Relaxed structures from a DFT study of these cases:
- bulk wurtzite ZnO; stress-free
- bulk rock-salt TaN; stress-free
- a shorted capacitor of wurtzite ZnO (0001) between Ta-ended TaN(111) electrodes; 8 cation planes thick, rock-salt TaN strained to fit the film, single domain

They can include metastable forms, forms that only their symmetry keeps from distorting, and reference structures, such as a clean host or a free molecule. Many lattices were held, and may come from another functional. Learned potentials proposed many of the starting structures, and made any amorphous part.

A periodic stack of film and electrode (3 N, 8 O, 4 Ta and 8 Zn atoms), relaxed in r2SCAN+rVV10 with its third lattice vector free:
23
Lattice="3.2273 0 0 -1.6136 2.7949 0 -1.5077 0.9859 31.3481" pbc="T T T"
O 2.974 0.141 1.907
Zn 1.361 1.073 2.521
O 1.344 1.076 4.493
Zn 1.343 2.939 5.117
O -1.885 2.945 7.091
Zn 1.341 1.083 7.713
O 1.36 1.075 9.687
Zn -1.868 2.939 10.309
O -1.847 2.913 12.283
Zn 1.38 1.049 12.905
O 1.399 1.04 14.874
Zn -1.827 2.905 15.605
Zn -0.139 1.946 17.559
O -0.157 1.989 19.605
Ta -1.781 2.916 20.743
N 1.463 1.061 21.811
Ta -0.136 1.996 22.94
N -1.763 2.93 24.252
Ta 1.464 1.074 25.581
N -0.144 2.008 26.701
Ta -1.75 2.941 27.805
O 1.473 1.079 28.87
Zn 1.459 1.112 31.252
